Relaxed structures: CuScCl4

In CuScCl4, a fraction x of the Sc atoms was replaced by Al. Every composition used one cell of 12 atoms with 2 of these sites, and the atoms and the lattice relaxed.

CuScCl4 (started in I-4), relaxed in PBEsol (VASP) (doubtful: it relaxed to a cell whose proportions differ from the given one's by over 8%):
{"group": "C2", "cell": {"a": 7.78, "b": 10.32, "c": 5.503, "beta": 134.98}, "sites": [["Cl", "4c", 0.2434, 0.1221, 0.4876], ["Cl", "4c", 0.2445, 0.8779, 0.0011], ["Cu", "2a", 0, 0, 0], ["Sc", "2b", 0, 0.25, 0.5]]}

CuScCl4 (started in I-4), relaxed in PBEsol+D3(BJ)-ATM (our DFT code):
{"group": "C2", "cell": {"a": 7.407, "b": 10.271, "c": 5.238, "beta": 134.99}, "sites": [["Cl", "4c", 0.2345, 0.6218, 0.978], ["Cl", "4c", 0.2435, 0.8782, 0.509], ["Cu", "2a", 0, 0, 0], ["Sc", "2b", 0, 0.25, 0.5]]}

CuScCl4 (I-4), relaxed in r2SCAN+D3(BJ) (our DFT code):
{"group": "I-4", "cell": {"a": 5.351, "c": 10.548}, "sites": [["Cl", "8g", 0.2437, 0.2547, 0.8775], ["Cu", "2b", 0, 0, 0.5], ["Sc", "2c", 0, 0.5, 0.25]]}

Cu2ScAlCl8 (C2), relaxed in PBEsol (VASP) (doubtful: it relaxed to a cell whose proportions differ from the given one's by over 8%):
{"group": "C2", "cell": {"a": 7.758, "b": 10.043, "c": 7.782, "beta": 90.09}, "sites": [["Al", "2b", 0, 0.5043, 0.5], ["Cl", "4c", 0.0015, 0.1229, 0.7451], ["Cl", "4c", 0.0091, 0.6273, 0.7276], ["Cl", "4c", 0.2298, 0.3834, 0.4937], ["Cl", "4c", 0.2493, 0.8653, 0.9973], ["Cu", "4c", 0.2377, 0.2499, 0.2517], ["Sc", "2a", 0, 0.9979, 0]]}

Cu2ScAlCl8 (C2), relaxed in PBEsol+D3(BJ)-ATM (our DFT code):
{"group": "C2", "cell": {"a": 7.387, "b": 10.03, "c": 7.42, "beta": 90.13}, "sites": [["Al", "2b", 0, 0.5027, 0.5], ["Cl", "4c", 0.0017, 0.626, 0.2616], ["Cl", "4c", 0.0106, 0.1244, 0.7344], ["Cl", "4c", 0.2399, 0.3668, 0.9917], ["Cl", "4c", 0.2409, 0.3816, 0.5033], ["Cu", "4c", 0.2398, 0.2501, 0.2498], ["Sc", "2a", 0, 0.9996, 0]]}

Cu2ScAlCl8 (C2), relaxed in r2SCAN+D3(BJ) (our DFT code):
{"group": "C2", "cell": {"a": 7.554, "b": 10.233, "c": 7.579, "beta": 90.17}, "sites": [["Al", "2b", 0, 0.5036, 0.5], ["Cl", "4c", 0.0019, 0.6251, 0.7324], ["Cl", "4c", 0.0076, 0.1232, 0.7397], ["Cl", "4c", 0.2345, 0.3839, 0.5012], ["Cl", "4c", 0.2446, 0.3666, 0.9961], ["Cu", "4c", 0.2382, 0.2503, 0.252], ["Sc", "2a", 0, 0.9983, 0]]}

CuAlCl4 (C2), relaxed in r2SCAN (our DFT code):
{"group": "C2", "cell": {"a": 7.716, "b": 10.027, "c": 5.456, "beta": 135.0}, "sites": [["Al", "2b", 0, 0.75, 0.5], ["Cl", "4c", 0.2299, 0.8718, 0.9603], ["Cl", "4c", 0.2303, 0.6282, 0.5004], ["Cu", "2a", 0, 0.0001, 0]]}

CuAlCl4 (C2), relaxed in PBEsol (VASP) (doubtful: it relaxed to a cell whose proportions differ from the given one's by over 8%):
{"group": "C2", "cell": {"a": 7.693, "b": 9.882, "c": 5.44, "beta": 134.99}, "sites": [["Al", "2b", 0, 0.25, 0.5], ["Cl", "4c", 0.2304, 0.1269, 0.4975], ["Cl", "4c", 0.2328, 0.3731, 0.9633], ["Cu", "2a", 0, 0, 0]]}

CuAlCl4 (C2), relaxed in PBEsol+D3(BJ)-ATM (our DFT code):
{"group": "C2", "cell": {"a": 7.336, "b": 9.917, "c": 5.188, "beta": 134.99}, "sites": [["Al", "2b", 0, 0.25, 0.5], ["Cl", "4c", 0.2341, 0.3728, 0.9841], ["Cl", "4c", 0.25, 0.6272, 0.4841], ["Cu", "2a", 0, 0, 0]]}

CuAlCl4 (C2), relaxed in r2SCAN+D3(BJ) (our DFT code):
{"group": "C2", "cell": {"a": 7.489, "b": 10.053, "c": 5.297, "beta": 134.97}, "sites": [["Al", "2b", 0, 0.25, 0.5], ["Cl", "4c", 0.2308, 0.3716, 0.9726], ["Cl", "4c", 0.2418, 0.1284, 0.5107], ["Cu", "2a", 0, 0, 0]]}
